Relaxed structures from a DFT study of interstitial O near the interface of HfO2 on Si(001)

They can include metastable forms and reference structures, such as a clean host or a free molecule. Learned potentials proposed many of the starting structures, and made any amorphous part.

A periodic cell (H8Hf78O181Si208), relaxed in HSE06:
475
Lattice="10.8885 10.8885 0 -10.8885 10.8885 0 -0.3885 -0.5417 31.6355" pbc="T T T"
O 1.331 9.367 0.182
O 1.331 20.256 0.179
O 1.179 4.149 0.305
O 1.178 15.039 0.306
Si -3.254 8.407 0.399
Si 7.637 8.405 0.402
Si 0.16 10.494 0.402
Si -5.523 10.732 0.444
Si 5.369 10.732 0.447
Si 0.16 21.383 0.403
Si 2.398 3.084 0.557
Si 2.396 13.973 0.559
Si -0.026 5.198 0.658
Si 2.389 8.237 0.708
Si -5.06 15.871 0.735
Si 5.828 15.87 0.733
Si -0.028 16.088 0.66
Si 2.388 19.126 0.707
Si -3.451 14.085 0.766
Si 7.439 14.084 0.766
Si 1.228 1.326 1.684
Si -1.564 9.499 1.699
Si 9.327 9.498 1.702
Si 1.225 12.215 1.683
Si -1.59 4.047 1.938
Si 3.968 4.117 1.934
Si -4.204 6.814 1.894
Si 6.689 6.811 1.9
Si -6.965 9.523 1.886
Si 3.925 9.522 1.888
Si -4.36 12.242 1.865
Si 6.531 12.242 1.867
Si -1.592 14.935 1.939
Si 3.967 15.008 1.933
Si 1.131 6.76 1.973
Si 1.131 17.65 1.974
Si -2.878 10.885 3.122
Si 8.014 10.886 3.123
Si -0.165 2.618 3.152
Si -5.614 8.142 3.232
Si 5.277 8.14 3.234
Si -0.27 8.169 3.204
Si -8.346 10.922 3.184
Si 2.542 10.924 3.181
Si -0.167 13.508 3.151
Si -0.267 19.058 3.209
Si -2.851 5.495 3.292
Si 2.58 5.457 3.277
Si -5.68 13.565 3.295
Si 5.209 13.568 3.293
Si 2.581 16.348 3.276
Si -2.847 16.379 3.302
Si 1.186 4.03 4.531
Si -4.231 9.531 4.527
Si 1.145 9.543 4.515
Si 6.66 9.532 4.528
Si -1.54 12.21 4.544
Si 9.353 12.209 4.547
Si 1.184 14.922 4.529
Si 1.15 20.429 4.521
Si 3.903 6.824 4.624
Si -7.025 12.222 4.634
Si 3.861 12.228 4.629
Si -4.269 14.97 4.576
Si 6.62 14.978 4.569
Si 3.903 17.715 4.624
Si -1.523 6.824 4.652
Si -1.515 17.712 4.659
Si -2.89 2.717 5.896
Si -0.15 5.412 5.916
Si -2.916 8.187 5.946
Si 2.504 8.189 5.911
Si 7.977 8.188 5.948
Si -5.606 10.86 5.919
Si -0.198 10.868 5.924
Si 5.282 10.868 5.91
Si 10.695 10.865 5.929
Si -2.893 13.594 5.906
Si -0.138 16.304 5.927
Si 5.26 16.325 5.95
Si 2.51 19.076 5.922
Si 2.515 2.712 5.96
Si 5.26 5.433 5.952
Si 2.512 13.605 5.956
Si 1.157 1.343 7.292
Si -1.525 4.063 7.266
Si 3.892 4.073 7.311
Si -4.265 6.81 7.287
Si 1.174 6.795 7.278
Si 6.62 6.814 7.285
Si -6.985 9.515 7.273
Si -1.554 9.526 7.308
Si 3.892 9.528 7.255
Si 9.342 9.521 7.314
Si -4.259 12.236 7.281
Si 1.147 12.241 7.285
Si 6.628 12.255 7.262
Si -1.53 14.958 7.261
Si 3.888 14.969 7.304
Si 1.193 17.68 7.301
Si -2.883 5.441 8.606
Si -5.643 8.148 8.643
Si -0.196 8.148 8.646
Si 5.233 8.164 8.62
Si -8.345 10.877 8.621
Si 2.535 10.888 8.611
Si 7.978 10.91 8.642
Si -0.193 13.609 8.647
Si 5.263 13.601 8.64
Si -2.886 16.334 8.604
Si -0.183 2.71 8.653
Si 2.515 5.439 8.651
Si -2.913 10.883 8.671
Si -5.618 13.59 8.655
Si 2.544 16.328 8.684
Si -0.188 19.029 8.662
Si -1.534 1.357 10.014
Si -4.238 4.093 9.961
Si 1.179 4.056 10.028
Si -6.963 6.789 10.034
Si -1.539 6.768 10.006
Si 3.867 6.816 9.977
Si -9.685 9.51 9.984
Si -4.294 9.504 10.011
Si 1.181 9.531 9.968
Si 6.57 9.56 9.959
Si -7.004 12.222 10.001
Si 3.864 12.249 9.985
Si -1.55 12.267 10.01
Si -4.241 14.995 9.966
Si 1.159 14.959 10.027
Si -1.555 17.66 10.017
Si -0.142 -0.013 11.344
Si -2.88 2.763 11.334
Si 5.222 5.426 11.287
Si -2.944 8.099 11.342
Si 2.525 8.185 11.344
Si 7.915 8.17 11.276
Si -0.156 10.906 11.332
Si 2.55 2.688 11.393
Si -5.591 5.403 11.366
Si -0.173 5.422 11.39
Si -8.335 8.162 11.363
Si -5.667 10.862 11.374
Si 5.202 10.898 11.352
Si 2.52 13.589 11.386
Si -2.888 13.662 11.354
Si -0.184 16.315 11.412
Si 6.375 6.966 12.598
Si -1.54 9.498 12.575
Si 9.336 9.483 12.588
Si -4.307 12.317 12.62
Si 6.573 12.329 12.61
Si 3.952 4.045 12.716
Si 1.235 6.779 12.705
Si 3.789 9.594 12.743
Si 3.93 14.928 12.71
Si 1.241 17.66 12.72
Si 1.195 1.328 12.778
Si -1.526 4.066 12.775
Si -4.256 6.73 12.778
Si -7.009 9.493 12.78
Si 1.168 12.24 12.788
Si -1.484 14.912 12.806
Si -2.902 10.934 13.803
Si 7.973 10.937 13.794
O -3.753 17.043 13.778
Si -0.203 8.151 13.941
Si -0.214 19.005 13.961
Si -0.131 2.728 14.147
Si 2.64 5.416 14.07
Si -5.657 8.082 14.109
Si 5.086 8.216 14.079
Si -5.586 13.592 14.137
Si 5.262 13.589 14.117
Si 2.649 16.306 14.09
Si -2.891 5.374 14.187
Si -8.345 10.867 14.185
Si 2.494 10.908 14.187
Si -0.113 13.609 14.2
Si -2.674 16.047 14.469
Si -4.209 9.582 15.133
Si 6.671 9.574 15.118
Si -1.646 1.318 15.277
Si -1.646 12.188 15.308
Si -1.419 6.767 15.39
Si -9.773 9.413 15.402
Si 1.123 9.41 15.41
Si 1.307 4.091 15.489
Si 3.966 12.19 15.544
Si 1.33 14.997 15.534
Si -1.311 17.624 15.523
Si -4.291 4.023 15.579
Si -6.932 6.723 15.606
Si 3.939 6.722 15.582
Si -6.908 12.195 15.553
Si -4.245 14.789 15.714
Si -2.776 8.338 16.422
Si 8.11 8.319 16.411
Si 10.317 10.59 16.54
Si 2.002 7.6 16.621
Si -0.556 10.575 16.554
Si 2.064 18.551 16.645
Si 0.337 5.861 16.695
Si -5.347 10.824 16.749
Si 5.558 10.859 16.727
Si 7.679 13.174 16.752
Si 0.454 16.787 16.801
Si 2.91 2.966 16.869
Si -3.202 13.064 16.86
Si 2.929 13.846 16.886
Si 5.161 5.194 17.089
Si 5.156 16.085 17.091
O -1.709 9.472 17.194
O 9.152 9.494 17.171
O -3.905 7.655 17.324
O 6.967 7.658 17.312
O 6.632 11.994 17.286
O -4.227 11.867 17.389
O 4.013 4.039 17.528
O 4.047 14.901 17.552
H -2.519 2.827 17.947
O -5.923 9.847 17.946
O -0.296 0.402 18.005
H 2.201 8.038 18.02
H -8.584 8.164 18.012
O 5.001 9.901 17.953
O -0.289 11.287 18.015
H -2.472 13.591 18.035
O -0.028 5.412 18.201
O 2.345 2.316 18.256
O 2.359 13.203 18.274
O 0.085 16.328 18.3
O -5.148 5.75 18.517
O 5.725 5.758 18.518
Hf -4.91 7.984 19.033
Hf 5.978 7.988 19.029
Hf -1.657 10.217 19.303
Hf 9.227 10.22 19.293
Hf 1.003 1.389 19.444
O -3.165 8.965 19.411
O 7.726 8.96 19.403
O -9.211 10.293 19.538
O 1.684 10.293 19.538
Hf 1.002 12.28 19.455
O -6.974 7.875 19.591
O 3.913 7.89 19.574
Hf -7.209 9.986 19.708
Hf 3.686 9.997 19.705
O -0.308 2.828 19.774
O -0.311 13.717 19.782
O -2.299 17.015 19.849
O -2.303 6.136 19.858
O -2.793 11.765 19.905
O 8.085 11.768 19.88
O -6.553 11.938 19.937
Hf -0.768 4.847 19.952
O 4.335 11.946 19.951
O -4.912 13.89 20.041
Hf -0.758 15.735 19.991
O 5.975 13.892 20.053
Hf -6.941 14.049 20.226
Hf 3.946 14.052 20.224
O -0.774 8.741 20.306
O -0.776 19.632 20.302
O 2.493 4.557 20.49
Hf -4.052 4.945 20.456
O 2.491 15.443 20.504
Hf -4.049 15.829 20.456
O -2.375 3.764 20.643
O -5.394 9.717 20.614
O 5.497 9.721 20.617
O -4.364 7.109 20.739
O 6.529 7.107 20.731
O -2.376 14.65 20.668
O -0.398 0.373 20.762
O -0.389 11.258 20.771
Hf -4.638 11.766 20.782
Hf 6.251 11.776 20.78
O 4.823 5.049 21.059
Hf 3.345 6.612 21.136
O -8.793 12.862 21.051
O 2.094 12.859 21.063
O 4.822 15.94 21.06
Hf 3.34 17.497 21.146
Hf -2.504 7.839 21.17
Hf -2.502 18.728 21.165
Hf -1.671 1.999 21.369
Hf -1.673 12.882 21.386
O 0.345 5.272 21.534
Hf -10.033 9.575 21.471
Hf 0.862 9.575 21.473
O 1.525 7.64 21.576
O -7.943 10.064 21.63
O 2.951 10.066 21.63
O 0.357 16.156 21.566
O 1.52 18.53 21.582
O -3.271 9.886 21.893
O 7.626 9.882 21.887
O -3.573 12.807 22.196
O 7.325 12.811 22.189
O -6.84 13.763 22.247
Hf 1.661 3.809 22.28
O -6.463 7.663 22.332
O 4.431 7.663 22.322
O 4.041 13.77 22.253
Hf 1.674 14.692 22.299
O -1.745 6.351 22.424
O -1.741 17.24 22.419
O -0.219 2.816 22.55
O -3.98 4.935 22.501
O -3.983 15.823 22.503
O -5.648 11.346 22.644
O 5.247 11.353 22.645
O -0.211 13.701 22.558
Hf -7.695 11.746 22.741
Hf 3.2 11.748 22.741
O -0.698 8.735 22.848
Hf -5.186 9.104 22.759
Hf 5.706 9.107 22.754
O 3.042 5.438 22.931
O 3.046 16.325 22.944
O -0.694 19.624 22.85
Hf 0.163 6.765 22.996
Hf 0.168 17.655 23.008
O -3.466 7.959 23.245
O 7.423 7.957 23.24
Hf -5.87 15.42 23.227
Hf 5.024 15.42 23.23
O -9.803 10.646 23.256
O 1.087 10.638 23.262
O -1.643 11.644 23.393
O 9.242 11.644 23.394
O 2.039 2.256 23.668
Hf -2.266 9.752 23.714
Hf 8.624 9.751 23.713
O 2.046 13.136 23.683
Hf -3.042 6.007 24.024
Hf -3.042 16.896 24.022
Hf 0.214 1.478 24.084
O 0.871 5.045 24.056
Hf -4.118 12.373 24.103
Hf 0.218 12.363 24.09
Hf 6.781 12.374 24.098
O 0.877 15.933 24.073
O 1.638 7.73 24.344
O -4.208 10.353 24.43
O 6.684 10.353 24.424
O -4.921 14.129 24.415
O 5.979 14.128 24.408
O 1.641 18.617 24.352
O -5.142 5.989 24.521
O 5.746 5.988 24.519
O -7.577 10.628 24.491
O 3.316 10.626 24.489
O -0.946 6.649 24.841
O -5.905 8.584 24.761
O 4.986 8.584 24.757
O -0.948 17.538 24.843
Hf 2.619 5.997 24.945
Hf 2.623 16.882 24.956
O 3.672 4.252 25.085
O 3.677 15.136 25.095
O -2.331 4.417 25.223
O -2.331 15.306 25.224
Hf -9.222 9.58 25.265
Hf 1.669 9.58 25.261
O 0.257 2.857 25.54
O 0.254 13.743 25.545
O -5.759 12.216 25.601
O 5.136 12.217 25.599
O -2.018 9.61 25.703
O 8.869 9.608 25.704
Hf -0.363 4.801 25.769
O -3.223 7.042 25.846
O -10.148 11.293 25.788
O 0.746 11.291 25.794
O -2.897 12.401 25.764
O 7.994 12.399 25.765
Hf -0.362 15.689 25.775
O -3.224 17.931 25.843
Hf -6.095 10.266 25.897
Hf 4.797 10.267 25.893
Hf -5.197 7.25 26.107
Hf 5.69 7.25 26.104
Hf -6.492 13.89 26.393
Hf 4.395 13.883 26.403
O 1.422 5.66 26.544
O -7.217 6.831 26.495
O 3.668 6.831 26.486
Hf -1.461 7.771 26.569
O 1.424 16.55 26.555
Hf -1.464 18.66 26.571
O 0.359 8.715 26.728
O 0.355 19.607 26.73
O -7.825 9.491 26.784
O 3.068 9.49 26.781
Hf -3.072 3.283 26.859
O -4.935 4.17 26.909
Hf -3.072 14.173 26.861
O -4.935 15.062 26.909
O -4.652 9.186 27.053
O 6.237 9.187 27.051
O 2.531 2.693 27.343
Hf -2.856 10.749 27.312
Hf 8.032 10.751 27.312
O 2.529 13.58 27.348
Hf 0.501 1.826 27.357
O -1.093 3.386 27.359
Hf 0.501 12.713 27.362
O -1.094 14.276 27.364
O -0.976 5.99 27.512
O -0.978 16.88 27.515
O -1.046 0.494 27.86
O -6.371 11.196 27.946
O 4.517 11.199 27.944
O -1.047 11.381 27.861
O -3.762 12.58 28.028
O 7.126 12.581 28.029
O -4.762 6.725 28.124
Hf 2.346 6.657 28.114
O 6.125 6.726 28.123
Hf 2.35 17.547 28.123
O -1.966 8.901 28.21
O 8.92 8.902 28.213
O -9.438 11.105 28.551
O 1.451 11.104 28.553
O -3.048 4.32 28.741
O 3.691 5.278 28.675
Hf -0.054 9.721 28.692
O -3.051 15.208 28.744
O 3.692 16.166 28.682
Hf -0.055 20.612 28.693
Hf -7.754 9.928 28.799
Hf 3.137 9.926 28.794
O -6.138 13.828 28.78
O 4.75 13.827 28.779
Hf -5.021 4.876 28.89
Hf -5.022 15.766 28.892
Hf -0.778 4.624 29.023
O -9.232 8.458 28.991
O 1.66 8.456 28.987
Hf -0.777 15.515 29.026
O 0.552 2.976 29.084
O 0.55 13.865 29.088
Hf 2.524 3.614 29.16
O 1.222 5.359 29.183
Hf -4.519 8.478 29.181
Hf 6.373 8.478 29.179
O -3.933 10.435 29.184
O 6.956 10.436 29.183
Hf 2.523 14.504 29.164
O 1.222 16.249 29.191
O -6.496 8.452 29.258
O 4.398 8.458 29.261
Hf -5.23 12.043 29.276
Hf 5.659 12.043 29.278
O -3.401 7.384 30.512
O 7.487 7.383 30.514
O -0.663 10.245 30.518
O 10.224 10.248 30.52
O -6.433 10.879 30.662
O 4.462 10.883 30.666
O -5.509 4.852 30.808
O -8.117 13.337 30.764
O 2.77 13.337 30.766
O -5.514 15.746 30.81
O -1.104 5.116 30.914
H -3.625 13.203 30.924
H 7.263 13.201 30.924
O -1.107 16.006 30.917
H 2.652 7.019 31.19
H 2.65 17.906 31.19
O -4.797 9.042 31.611
O 6.095 9.043 31.616
